Relaxed point defects in SnO5Ba3 (Amm2)

Each is one defect in a periodic cell, named by the atoms that it adds and removes. Nearby atoms may have rearranged, and its site needn't be the most stable one. Unless it was free, the lattice is the bulk crystal's, which may come from another functional.

One O vacancy (Ba24O39Sn8, charge +2), relaxed in r2SCAN:
71
Lattice="0 11.6435 0 0 0 -11.6594 -9.3794 5.8217 -5.8297" pbc="T T T"
O -9.363 7.26 -16.016
O -9.375 10.193 -16.03
O -9.376 13.095 -16.03
O -9.362 16.029 -16.015
Ba -7.511 5.824 -14.575
O -7.286 8.708 -14.585
Ba -7.456 11.646 -14.575
O -7.286 14.58 -14.584
Ba -4.689 9.047 -14.534
Ba -4.687 14.232 -14.535
O -9.361 7.263 -13.134
O -9.375 10.189 -13.119
O -9.378 13.099 -13.119
O -9.361 16.026 -13.134
O -4.685 2.914 -11.802
O -4.685 8.656 -11.811
Ba -1.969 2.914 -11.667
O -7.286 5.819 -11.683
O -2.088 5.82 -11.682
Ba -7.402 8.727 -11.668
Ba -1.97 8.727 -11.667
Sn -9.374 11.644 -11.66
O -7.299 11.641 -11.666
O -2.075 11.641 -11.664
Ba -7.403 14.557 -11.667
Ba -4.687 11.663 -11.561
Ba -4.688 5.836 -11.35
O -9.378 7.274 -10.201
O -9.376 16.015 -10.2
O -2.073 2.917 -8.752
O -4.685 5.825 -8.76
O -7.301 8.731 -8.753
O -2.073 8.733 -8.753
O -4.686 11.644 -8.766
O -7.301 14.558 -8.752
Sn 0.001 2.911 -8.748
Ba -7.456 5.825 -8.747
Ba -1.916 5.824 -8.748
Sn -9.375 8.734 -8.748
Sn 0.001 8.734 -8.748
Ba -4.687 8.822 -8.695
Ba -7.421 11.647 -8.743
Ba -1.951 11.646 -8.744
Ba -4.687 14.466 -8.698
Sn -9.375 14.555 -8.748
O -9.377 7.278 -7.289
O -9.377 16.011 -7.29
Ba -4.687 5.839 -6.161
O -4.685 8.655 -5.913
Ba -4.687 11.666 -5.905
O -4.685 14.544 -5.907
Sn 0 0 -5.831
Ba -1.967 2.913 -5.831
O -7.285 5.818 -5.805
O -2.09 5.819 -5.804
Ba -7.404 8.727 -5.831
Ba -1.968 8.727 -5.831
Sn -9.375 11.644 -5.832
O -7.3 11.641 -5.832
O -2.074 11.64 -5.83
Ba -7.406 14.557 -5.831
O -0.01 4.387 -4.355
O -0.011 7.259 -4.356
O -2.089 2.939 -2.924
Ba -1.862 5.823 -2.916
O -2.088 8.711 -2.924
O -4.684 11.64 -2.93
Ba -1.915 11.644 -2.915
O -0.013 4.382 -1.475
O -0.015 7.263 -1.474
Sn 0 0 0

One O vacancy (Ba24O39Sn8, charge +1, atomic moments summing to 0.2 μB), relaxed in r2SCAN:
71
Lattice="0 11.6435 0 0 0 -11.6594 -9.3794 5.8217 -5.8297" pbc="T T T"
O -9.366 7.268 -16.024
O -9.374 10.193 -16.03
O -9.374 13.097 -16.031
O -9.364 16.022 -16.022
Ba -7.47 5.824 -14.578
Sn -9.377 8.734 -14.577
O -7.295 8.727 -14.579
Ba -7.438 11.644 -14.577
Sn -9.376 14.555 -14.577
O -7.295 14.557 -14.579
Ba -4.687 8.961 -14.514
Ba -4.687 14.319 -14.518
O -9.368 7.271 -13.126
O -9.377 10.188 -13.118
O -9.378 13.101 -13.118
O -9.365 16.019 -13.126
O -4.686 8.696 -11.763
O -4.686 14.493 -11.761
Ba -1.969 2.914 -11.662
Sn -9.378 5.822 -11.66
O -7.294 5.821 -11.666
O -2.079 5.822 -11.663
Ba -7.409 8.731 -11.662
Ba -1.963 8.732 -11.662
Sn -9.377 11.644 -11.661
O -7.303 11.642 -11.664
O -2.07 11.642 -11.661
Ba -7.405 14.557 -11.663
Ba -4.687 11.658 -11.574
Ba -4.687 5.85 -11.433
O -9.377 16.015 -10.2
O -2.069 2.913 -8.752
O -4.686 5.82 -8.763
O -7.305 8.733 -8.753
O -2.069 8.735 -8.753
O -4.686 11.64 -8.77
O -7.305 14.554 -8.752
Ba -7.439 5.823 -8.749
Ba -1.933 5.823 -8.749
Sn -9.377 8.733 -8.747
Ba -4.686 8.807 -8.717
Ba -7.422 11.646 -8.745
Ba -1.951 11.645 -8.745
Ba -4.687 14.494 -8.716
Sn -9.377 14.556 -8.748
O -9.377 7.279 -7.288
O -9.375 16.011 -7.289
Ba -4.687 5.854 -6.076
O -4.686 8.686 -5.967
O -4.686 14.486 -5.96
Ba -4.687 11.662 -5.878
Ba -1.978 2.915 -5.828
Sn -9.376 5.822 -5.831
O -7.295 5.821 -5.831
O -2.08 5.821 -5.828
Ba -7.399 8.731 -5.829
Ba -1.974 8.731 -5.829
Sn -9.376 11.644 -5.83
O -7.303 11.641 -5.836
O -2.071 11.641 -5.833
Ba -7.396 14.558 -5.829
O 0.001 1.454 -4.372
O -0.007 4.38 -4.362
O -0.008 7.267 -4.364
O -2.079 2.917 -2.919
Ba -1.903 5.821 -2.919
O -2.079 8.731 -2.919
O -4.686 11.637 -2.937
Ba -1.934 11.644 -2.917
O -0.008 4.375 -1.467
O -0.009 7.272 -1.465

One Ba vacancy (Ba23O40Sn8, charge -2), loosely relaxed in r2SCAN:
71
Lattice="0 11.6435 0 0 0 -11.6594 -9.3794 5.8217 -5.8297" pbc="T T T"
O -9.378 13.102 -16.029
Ba -7.367 5.824 -14.65
O -7.299 8.693 -14.622
Ba -7.392 11.641 -14.596
O -7.296 14.591 -14.621
O -4.689 5.804 -14.313
O -9.378 7.284 -13.118
O -9.306 10.177 -13.123
O -9.306 13.112 -13.123
O -9.375 16.005 -13.118
O -4.686 8.766 -11.844
O -4.689 14.504 -11.848
Ba -1.99 2.934 -11.67
Sn -9.376 5.823 -11.66
O -7.316 5.823 -11.659
Ba -4.683 5.831 -11.678
O -2.056 5.824 -11.661
Ba -7.388 8.715 -11.669
Ba -1.985 8.712 -11.668
Sn -9.325 11.645 -11.661
O -7.27 11.644 -11.671
Ba -4.687 11.639 -11.674
O -2.103 11.643 -11.672
Sn -0.048 11.644 -11.659
Ba -7.387 14.576 -11.667
O -0.078 1.462 -10.194
O 0 4.366 -10.199
O -9.374 7.28 -10.199
O -9.297 10.185 -10.193
O -0.076 10.185 -10.191
O -9.298 13.104 -10.193
O -9.373 16.01 -10.199
O -4.69 5.802 -9.039
O -4.684 11.607 -8.883
O -2.083 2.948 -8.718
Sn -0.002 2.911 -8.748
Ba -7.359 5.823 -8.661
Ba -2.02 5.823 -8.663
Sn -9.372 8.734 -8.747
O -7.291 8.694 -8.719
O -2.081 8.697 -8.717
Sn 0.001 8.734 -8.747
Ba -7.369 11.642 -8.724
Ba -2.001 11.643 -8.725
Sn -9.372 14.555 -8.748
O -7.291 14.589 -8.719
Ba -4.685 3.02 -8.592
Ba -4.685 8.654 -8.59
O -9.375 10.184 -7.29
O -9.375 13.106 -7.289
O -4.684 8.999 -5.956
O -4.688 14.284 -5.962
Ba -2.017 2.991 -5.832
O -7.404 5.824 -5.822
O -1.969 5.823 -5.823
Ba -7.357 8.658 -5.832
Ba -2.012 8.659 -5.833
Sn -9.377 11.645 -5.831
O -7.319 11.645 -5.83
Ba -4.687 11.639 -5.764
O -2.054 11.645 -5.83
Ba -7.361 14.633 -5.832
O -2.074 2.948 -2.962
Ba -2.008 5.821 -2.989
Ba -4.687 8.63 -2.951
O -2.074 8.695 -2.961
Ba -4.682 3.04 -2.942
O -4.685 11.61 -2.929
Ba -1.978 11.643 -2.937
O -0.067 1.469 -1.461
O -0.065 10.178 -1.463

One Ba vacancy (Ba23O40Sn8, charge -1, atomic moments summing to 0.8 μB), loosely relaxed in r2SCAN:
71
Lattice="0 11.6435 0 0 0 -11.6594 -9.3794 5.8217 -5.8297" pbc="T T T"
O -9.376 10.189 -16.029
O -9.378 13.103 -16.03
Ba -7.38 5.822 -14.646
Sn -9.376 8.734 -14.578
O -7.29 8.701 -14.614
Ba -7.412 11.647 -14.596
O -4.693 11.621 -14.567
Sn -9.376 14.555 -14.578
O -7.29 14.585 -14.617
Ba -4.687 2.924 -14.528
Ba -4.682 8.745 -14.546
O -4.685 5.803 -14.225
O -9.374 7.283 -13.122
O -9.319 10.18 -13.126
O -9.318 13.113 -13.124
O -9.373 16.007 -13.121
O -4.692 8.779 -11.784
O -4.682 14.486 -11.793
Ba -1.966 2.933 -11.663
Sn -9.376 5.824 -11.661
O -7.315 5.825 -11.659
Ba -4.687 5.832 -11.66
O -2.058 5.824 -11.662
Ba -7.412 8.714 -11.662
Ba -1.969 8.716 -11.664
Sn -9.333 11.646 -11.662
O -7.278 11.645 -11.667
Ba -4.682 11.64 -11.663
O -2.092 11.645 -11.667
Sn -0.037 11.645 -11.66
Ba -7.4 14.579 -11.664
O -0.06 1.461 -10.193
O -9.378 7.28 -10.198
O -9.313 10.187 -10.193
O -0.059 10.186 -10.192
O -9.315 13.107 -10.196
O -9.376 16.01 -10.199
O -4.683 5.764 -9.098
O -4.693 11.593 -8.867
O -2.081 2.942 -8.725
Ba -7.374 5.82 -8.674
Ba -1.994 5.821 -8.674
Sn -9.376 8.734 -8.748
O -7.29 8.699 -8.724
O -2.081 8.699 -8.724
Ba -4.683 8.773 -8.693
Ba -7.405 11.645 -8.723
Ba -1.977 11.641 -8.724
Ba -4.686 14.538 -8.723
Sn -9.376 14.556 -8.748
O -7.293 14.584 -8.727
O -9.377 10.186 -7.292
O -9.378 13.106 -7.291
O -4.693 9.058 -5.951
O -4.684 14.234 -5.993
Ba -2.005 2.988 -5.839
O -7.39 5.824 -5.828
O -1.981 5.824 -5.83
Ba -7.374 8.661 -5.835
Ba -2.008 8.665 -5.837
Sn -9.376 11.646 -5.831
O -7.317 11.645 -5.831
Ba -4.683 11.646 -5.798
O -2.054 11.646 -5.832
Ba -7.367 14.63 -5.84
O -2.083 2.944 -2.955
Ba -1.988 5.824 -2.988
O -2.08 8.702 -2.954
Ba -1.97 11.643 -2.938
O -0.055 1.467 -1.465
O -0.05 10.181 -1.466

One Sn vacancy (Ba24O40Sn7, charge -4), loosely relaxed in r2SCAN:
71
Lattice="0 11.6435 0 0 0 -11.6594 -9.3794 5.8217 -5.8297" pbc="T T T"
O -9.378 15.931 -15.949
Ba -7.513 5.821 -14.802
Ba -7.408 11.643 -14.62
O -7.273 8.783 -14.525
Ba -4.689 8.76 -14.508
O -7.273 14.498 -14.524
Ba -4.689 14.522 -14.515
O -9.375 10.184 -13.113
O -4.72 2.933 -11.753
Ba -1.867 2.666 -11.662
O -7.302 5.82 -11.677
O -2.079 5.821 -11.668
Ba -7.408 8.684 -11.661
O -4.715 8.71 -11.748
Ba -1.863 8.971 -11.661
O -7.364 11.644 -11.677
O -2.456 11.643 -11.686
Ba -7.41 14.599 -11.66
Ba -4.691 5.82 -11.638
Ba -4.828 11.642 -11.562
O -0.001 4.393 -10.19
O 0 7.248 -10.189
O -9.378 7.289 -10.232
O -9.377 15.997 -10.231
O 0 1.532 -10.121
Ba -1.864 11.643 -8.979
O -4.653 5.822 -8.857
Ba -1.972 5.821 -8.791
O -7.274 8.793 -8.813
O -4.712 11.642 -8.768
O -7.274 14.489 -8.815
Ba -4.696 2.938 -8.677
Sn -0.001 2.929 -8.728
O -2.108 2.967 -8.695
Ba -4.696 8.7 -8.685
O -2.108 8.678 -8.695
Sn -0.001 8.711 -8.727
Ba -7.408 11.642 -8.692
Ba -7.505 5.821 -8.505
O -9.378 15.922 -7.374
O -0.003 1.467 -7.263
O -0.001 7.278 -7.284
O -0.002 10.173 -7.262
O -9.378 13.072 -7.301
O -6.926 5.81 -5.869
O -2.02 5.816 -5.855
O -4.654 8.749 -5.919
O -4.655 14.521 -5.917
Ba -1.969 2.863 -5.831
Sn -0.002 5.82 -5.836
Ba -7.51 8.488 -5.832
Ba -1.966 8.779 -5.831
O -7.301 11.638 -5.835
Ba -4.693 11.644 -5.808
O -2.081 11.64 -5.837
Sn -0.001 11.643 -5.831
Ba -7.51 14.794 -5.831
Ba -4.561 5.838 -5.713
O -0.001 4.376 -4.376
O -0.007 7.266 -4.377
O -2.106 2.972 -2.982
O -2.107 8.673 -2.981
O -4.719 11.641 -3.012
Sn 0.001 2.932 -2.94
O -4.661 5.825 -2.938
Ba -1.965 5.821 -2.86
Sn 0 8.709 -2.941
Ba -1.867 11.643 -2.676
O 0 1.54 -1.544
O 0 4.39 -1.47
Sn 0 5.821 0

One interstitial O atom (Ba24O41Sn8, charge -2), loosely relaxed in r2SCAN:
73
Lattice="0 11.6435 0 0 0 -11.6594 -9.3794 5.8217 -5.8297" pbc="T T T"
O -9.341 10.166 -15.994
O -4.736 5.825 -14.593
Ba -7.212 11.554 -14.612
Ba -4.726 2.992 -14.487
Ba -7.467 5.804 -14.531
O -7.345 14.529 -14.519
O -7.391 8.541 -14.374
Ba -4.712 8.574 -14.39
O -4.603 12.18 -13.97
O -7.36 5.836 -11.653
Ba -1.99 2.889 -11.626
Ba -4.73 5.759 -11.574
O -2.113 5.772 -11.589
Sn -0.04 5.806 -11.629
Ba -7.472 8.709 -11.624
Ba -1.998 8.734 -11.617
O -4.738 8.767 -11.631
O -7.347 11.645 -11.62
O -2.095 11.597 -11.559
Sn -0.026 11.637 -11.623
Ba -7.46 14.518 -11.633
O -4.741 3.069 -11.48
Ba -4.726 11.636 -11.512
O -0.048 1.434 -10.162
O -0.045 7.25 -10.164
O -0.005 10.166 -10.164
O -9.33 15.987 -10.164
O -4.742 5.659 -8.887
Ba -4.724 8.68 -8.79
O -2.096 8.738 -8.768
Ba -4.723 2.939 -8.744
O -2.107 2.93 -8.741
Sn -0.035 2.882 -8.7
Ba -7.46 5.817 -8.686
Ba -1.993 5.804 -8.699
O -7.347 8.694 -8.71
Sn -0.026 8.694 -8.707
Ba -7.461 11.629 -8.707
O -4.732 11.597 -8.678
Ba -2.004 11.601 -8.711
O -7.352 14.506 -8.677
O -0.032 4.348 -7.256
O -0.045 10.167 -7.255
O -0.169 1.422 -7.228
O -0.115 7.289 -7.218
O -4.596 8.159 -6.343
O -7.395 11.787 -5.957
Ba -4.717 11.766 -5.933
Ba -2.01 2.897 -5.772
Ba -4.724 5.703 -5.793
O -2.094 5.738 -5.767
O -7.348 5.803 -5.811
Sn -0.026 5.802 -5.809
Ba -2.11 8.702 -5.804
Sn -0.062 11.609 -5.78
Ba -7.464 14.535 -5.795
O -4.738 14.517 -5.787
Ba -7.212 8.787 -5.716
O -2.121 11.573 -5.741
O -0.048 1.433 -4.331
O -0.008 4.344 -4.335
O -0.049 7.25 -4.333
O -5.543 10.169 -4.33
Sn -0.028 2.887 -2.863
O -2.097 2.95 -2.905
Ba -2.003 5.795 -2.896
Sn -0.053 8.722 -2.889
O -2.113 8.757 -2.923
Ba -2.11 11.633 -2.867
O -0.116 1.408 -1.446
O -0.042 4.345 -1.419
O -0.156 7.273 -1.435
O -0.049 10.169 -1.419

One interstitial O atom (Ba24O41Sn8, charge -1, atomic moments summing to 0.9 μB), relaxed in r2SCAN:
73
Lattice="0 11.6435 0 0 0 -11.6594 -9.3794 5.8217 -5.8297" pbc="T T T"
O -4.737 5.78 -14.57
Ba -7.268 11.547 -14.611
Ba -4.732 2.955 -14.505
Ba -7.474 5.792 -14.532
O -7.352 14.537 -14.527
O -7.369 8.626 -14.445
Ba -4.716 8.461 -14.273
O -4.713 12.037 -14.118
Ba -1.986 2.887 -11.623
O -7.358 5.816 -11.636
O -2.114 5.791 -11.607
Sn -0.039 5.804 -11.625
Ba -7.474 8.712 -11.61
Ba -1.997 8.723 -11.601
O -4.737 8.755 -11.584
O -7.353 11.631 -11.617
Ba -4.732 11.641 -11.554
O -2.106 11.617 -11.587
Sn -0.037 11.636 -11.63
Ba -7.471 14.522 -11.631
O -4.733 3.022 -11.501
Ba -4.734 5.737 -11.548
O -0.031 1.438 -10.165
O 0.001 4.345 -10.164
O -0.035 7.253 -10.163
O -0.03 10.167 -10.164
Ba -4.733 2.963 -8.77
O -4.731 5.693 -8.828
Ba -4.731 8.695 -8.775
O -2.114 2.905 -8.72
Sn -0.04 2.887 -8.704
Ba -7.473 5.813 -8.693
Ba -1.985 5.806 -8.7
O -7.353 8.702 -8.712
O -2.107 8.722 -8.736
Sn -0.036 8.698 -8.699
Ba -7.473 11.624 -8.717
O -4.736 11.604 -8.733
Ba -1.997 11.614 -8.725
O -7.357 14.519 -8.693
O -0.035 4.347 -7.253
O -0.099 1.43 -7.241
O -0.072 7.27 -7.236
O -0.055 10.167 -7.249
O -4.708 8.305 -6.206
Ba -4.716 11.881 -6.048
O -7.369 11.71 -5.878
Ba -1.999 2.911 -5.78
Ba -4.731 5.734 -5.796
O -7.352 5.796 -5.802
O -2.108 5.773 -5.782
Sn -0.038 5.809 -5.806
Ba -2.132 8.743 -5.761
O -2.121 11.625 -5.791
Sn -0.057 11.618 -5.787
Ba -7.473 14.545 -5.791
O -4.737 14.574 -5.768
Ba -7.278 8.784 -5.719
O -5.076 10.119 -4.38
O -0.057 1.434 -4.333
O -0.032 4.345 -4.335
O -0.056 7.256 -4.335
O -0.022 10.167 -4.335
O -2.107 2.923 -2.884
Sn -0.038 2.882 -2.865
Ba -1.997 5.784 -2.885
O -2.121 8.713 -2.875
Sn -0.057 8.717 -2.882
Ba -2.137 11.6 -2.9
O -0.073 1.424 -1.431
O -0.035 4.345 -1.417
O -0.095 7.264 -1.426
O -0.056 10.168 -1.42

One interstitial Ba atom (Ba25O40Sn8, charge +2), loosely relaxed in r2SCAN:
73
Lattice="0 11.6435 0 0 0 -11.6594 -9.3794 5.8217 -5.8297" pbc="T T T"
O -9.378 10.201 -15.98
Ba -7.573 11.885 -14.797
Ba -7.467 5.759 -14.551
O -7.189 8.649 -14.601
O -7.391 14.571 -14.6
Ba -4.738 14.556 -14.591
Sn -9.32 8.733 -14.512
O -9.056 10.168 -13.075
Ba -5.658 10.151 -13.085
O -9.376 13.069 -13.11
O -9.376 7.267 -13.044
Sn -0.089 5.819 -11.66
Ba -1.956 2.97 -11.575
O -7.391 5.76 -11.555
O -2.138 5.772 -11.63
Ba -2.083 8.726 -11.635
Sn -9.316 11.603 -11.639
Sn -0.09 11.636 -11.606
O -7.182 11.678 -11.56
O -2.175 11.658 -11.587
Ba -7.472 14.576 -11.611
Ba -4.738 5.782 -11.532
O -4.715 3.061 -11.445
Ba -7.578 8.453 -11.354
O -4.769 8.536 -11.43
Ba -4.594 12.244 -10.994
O -0.125 7.32 -10.228
O -9.377 10.138 -10.168
O -0.095 10.205 -10.156
O -0.03 1.458 -10.134
Ba -7.526 5.756 -8.657
O -4.733 5.824 -8.727
Ba -1.983 5.8 -8.706
Ba -4.732 8.629 -8.681
O -7.389 8.65 -8.663
O -2.132 8.723 -8.675
Sn -0.083 8.751 -8.726
Ba -7.47 11.642 -8.659
O -7.378 14.552 -8.691
O -2.036 2.973 -8.617
Ba -1.959 11.666 -8.628
Ba -4.737 3.039 -8.523
O -4.714 11.872 -8.527
O -0.044 10.167 -7.248
O -4.72 8.593 -5.965
Ba -4.733 5.612 -5.94
O -2.033 5.721 -5.875
Ba -1.959 8.675 -5.872
Ba -1.978 2.886 -5.785
O -7.378 5.791 -5.805
Ba -7.48 8.702 -5.833
Ba -4.741 11.647 -5.81
O -2.134 11.62 -5.818
Sn -0.084 11.585 -5.773
O -7.396 11.686 -5.83
O -4.726 14.547 -5.797
Ba -7.52 14.574 -5.837
O -0.024 7.233 -4.356
O -0.121 1.368 -4.267
O -0.097 10.128 -4.341
Ba -4.583 8.089 -3.518
O -4.716 5.623 -3.133
O -4.763 11.803 -3.054
O -2.133 2.915 -2.866
Ba -1.966 5.722 -2.92
O -2.177 8.68 -2.913
Sn -0.09 8.7 -2.885
Ba -2.076 11.604 -2.863
Sn -0.083 2.87 -2.837
O -0.101 7.247 -1.458
O -0.1 1.439 -1.381
O -0.047 4.343 -1.418
O -0.12 10.166 -1.416

One interstitial Sn atom (Ba24O40Sn9, charge +4), loosely relaxed in r2SCAN:
73
Lattice="0 11.6435 0 0 0 -11.6594 -9.3794 5.8217 -5.8297" pbc="T T T"
Ba -7.418 5.852 -14.632
O -7.361 8.777 -14.61
O -4.71 11.635 -14.57
Ba -7.471 11.681 -14.617
O -7.315 14.546 -14.594
Sn -9.373 14.583 -14.551
O -9.331 7.296 -13.089
O -9.171 16.083 -13.044
Ba -4.474 5.263 -12.241
Ba -7.583 8.984 -11.913
O -2.058 5.726 -11.764
O -4.683 14.39 -11.769
Ba -1.932 2.836 -11.678
O -2.105 11.648 -11.668
O -7.36 11.674 -11.705
Ba -4.708 11.752 -11.681
Ba -2.008 8.671 -11.606
Sn -0.054 11.622 -11.627
Ba -7.414 14.503 -11.64
O -6.952 6.104 -11.38
O -4.778 8.445 -11.404
O -0.044 4.354 -10.253
O -0.017 1.456 -10.205
O -9.375 7.284 -10.206
Sn -5.796 7.268 -10.215
O -0.094 7.278 -10.208
O -9.335 10.158 -10.223
O -0.041 10.202 -10.162
O -9.331 16.046 -10.186
O -4.784 6.084 -9.034
O -6.929 8.44 -9.046
Sn -0.056 2.937 -8.786
Ba -2.012 5.883 -8.812
Ba -7.417 11.695 -8.78
O -2.107 2.906 -8.749
O -2.055 8.833 -8.651
Ba -1.926 11.717 -8.734
O -4.685 11.806 -8.721
Ba -4.71 14.445 -8.709
O -7.357 14.525 -8.712
Ba -7.583 5.575 -8.494
Ba -4.477 9.293 -8.193
O -0.101 4.433 -7.356
O -9.166 10.113 -7.365
O -9.336 7.26 -7.325
O -0.041 7.323 -7.281
Ba -2.013 2.941 -5.87
O -4.711 2.958 -5.88
Sn -0.056 5.861 -5.859
Sn -9.374 11.616 -5.863
O -2.104 11.628 -5.853
Sn -0.056 0.039 -5.796
O -7.359 5.787 -5.804
O -2.108 5.825 -5.828
Ba -7.413 8.706 -5.783
Ba -1.927 8.751 -5.765
O -7.314 11.659 -5.82
Ba -7.465 14.513 -5.796
Ba -4.71 5.786 -5.723
O -4.683 8.838 -5.678
Ba -4.725 11.784 -5.667
O -0.015 7.28 -4.377
O -4.683 5.808 -3.094
Ba -4.728 14.377 -3.06
Sn -0.075 2.877 -2.953
Ba -1.927 5.815 -2.997
Ba -4.71 8.741 -3.027
O -2.116 2.94 -2.898
O -2.103 8.741 -2.926
Sn -0.051 8.699 -2.895
Ba -2.007 11.607 -2.885
O -0.042 7.232 -1.477
O -0.093 10.122 -1.393

One interstitial Sn atom (Ba24O40Sn9, charge +2), loosely relaxed in r2SCAN:
73
Lattice="0 11.6435 0 0 0 -11.6594 -9.3794 5.8217 -5.8297" pbc="T T T"
Ba -7.41 5.871 -14.596
Ba -7.465 11.681 -14.572
O -7.314 14.576 -14.567
O -7.34 8.8 -14.543
O -9.318 7.322 -13.056
O -9.223 16.085 -13.04
Ba -4.424 5.14 -12.369
O -4.642 7.875 -12.062
O -4.693 14.225 -11.841
O -2.075 5.813 -11.681
Ba -7.539 8.911 -11.745
O -7.351 11.672 -11.676
Ba -4.71 11.731 -11.659
Ba -1.937 2.852 -11.628
Sn -0.018 5.838 -11.648
Sn -9.333 5.886 -11.597
Ba -2.031 8.665 -11.634
O -2.114 11.641 -11.615
Sn -0.054 11.638 -11.613
Ba -7.398 14.545 -11.619
O -7.046 6.027 -11.454
Sn -5.417 7.133 -10.326
O -0.009 1.468 -10.166
O -0.039 4.393 -10.184
O -9.342 7.322 -10.159
O -0.075 7.31 -10.176
O -9.324 16.074 -10.158
O -0.025 10.224 -10.139
O -4.628 5.384 -9.641
Ba -2.028 5.85 -8.823
O -4.708 11.783 -8.837
O -2.081 2.902 -8.706
Sn -0.024 2.947 -8.73
Sn -0.015 8.78 -8.703
Ba -7.468 11.7 -8.74
Ba -1.932 11.715 -8.704
Ba -4.709 14.479 -8.748
O -7.341 14.589 -8.687
Ba -7.549 5.736 -8.567
O -2.106 8.84 -8.642
O -7.331 8.887 -8.599
Ba -4.672 9.321 -8.172
O -0.072 4.426 -7.3
O -0.02 7.346 -7.259
O -4.708 14.52 -5.857
Ba -1.983 2.946 -5.818
O -7.351 5.814 -5.809
O -2.115 5.877 -5.842
Sn -0.053 5.875 -5.843
Ba -7.466 8.748 -5.78
Ba -1.934 8.781 -5.766
O -7.319 11.672 -5.808
O -2.047 11.669 -5.814
Ba -7.462 14.561 -5.797
Ba -4.71 5.815 -5.743
O -4.706 8.729 -5.705
Ba -4.702 11.785 -5.664
O -0.039 4.405 -4.377
O -0.006 7.318 -4.366
O -4.694 5.77 -3.255
Ba -4.716 14.358 -3.089
Ba -1.926 5.862 -2.986
Ba -4.708 8.695 -2.986
O -4.706 11.659 -3
O -2.096 2.951 -2.889
Sn -0.006 2.955 -2.877
Sn -0.025 8.748 -2.883
O -2.081 8.778 -2.926
Ba -1.981 11.658 -2.883
O -0.042 1.458 -1.425
O -0.048 4.394 -1.43
O -0.036 7.297 -1.438
O -0.072 10.177 -1.4

One interstitial Sn atom (Ba24O40Sn9, charge +3, atomic moments summing to 0.7 μB), loosely relaxed in r2SCAN:
73
Lattice="0 11.6435 0 0 0 -11.6594 -9.3794 5.8217 -5.8297" pbc="T T T"
Ba -7.428 5.853 -14.634
O -7.361 8.751 -14.612
Ba -7.472 11.653 -14.59
O -7.33 14.556 -14.583
O -9.342 7.27 -13.08
O -9.197 16.082 -13.051
Ba -4.488 5.146 -12.343
O -2.072 5.729 -11.759
Ba -7.541 8.853 -11.772
O -4.779 8.759 -11.659
Sn -0.044 11.626 -11.65
O -7.365 11.669 -11.674
O -2.097 11.666 -11.681
Ba -1.954 2.83 -11.627
Ba -2.02 8.683 -11.616
Ba -4.73 11.668 -11.645
O -4.703 14.347 -11.621
Ba -7.426 14.502 -11.637
O -6.703 6.148 -11.34
O -0.032 1.456 -10.204
O -0.047 4.353 -10.24
Sn -5.299 7.247 -10.247
O -0.078 7.279 -10.21
O -9.357 10.153 -10.191
O -0.047 10.202 -10.176
O -9.34 16.054 -10.217
O -6.646 8.363 -9.137
Sn -0.037 2.933 -8.761
Ba -2.019 5.878 -8.802
Ba -7.431 11.697 -8.774
Ba -1.952 11.718 -8.761
Ba -4.733 14.524 -8.769
O -2.092 2.893 -8.728
O -4.777 5.85 -8.729
O -2.058 8.831 -8.654
Sn -0.004 8.759 -8.726
O -4.709 11.844 -8.735
O -7.362 14.527 -8.734
Ba -7.536 5.722 -8.632
Ba -4.486 9.358 -8.114
O -9.198 10.121 -7.364
O -0.078 4.408 -7.331
O -9.354 7.296 -7.332
O -0.042 7.313 -7.281
Ba -2.049 2.971 -5.903
Sn -0.042 5.839 -5.856
O -2.173 11.62 -5.858
O -7.368 5.814 -5.81
O -2.094 5.811 -5.815
Ba -4.731 5.851 -5.815
Ba -7.434 8.711 -5.783
Ba -1.949 8.723 -5.763
O -7.336 11.65 -5.829
Sn -0.155 11.671 -5.81
Ba -7.471 14.548 -5.833
O -4.723 14.498 -5.792
Ba -4.764 11.8 -5.694
O -4.71 8.733 -5.63
O -0.037 1.465 -4.368
O -0.029 7.284 -4.38
O -4.708 5.829 -3.134
Ba -4.773 14.367 -3.125
Ba -1.959 5.865 -3.004
Ba -4.731 8.728 -2.952
O -4.726 11.669 -2.975
Sn -0.204 2.899 -2.935
O -2.21 2.957 -2.874
Sn -0.037 8.724 -2.901
O -2.092 8.76 -2.944
Ba -2.051 11.583 -2.864
O -0.049 7.247 -1.478
O -0.078 10.155 -1.426
Sn -0.013 5.799 -0.031
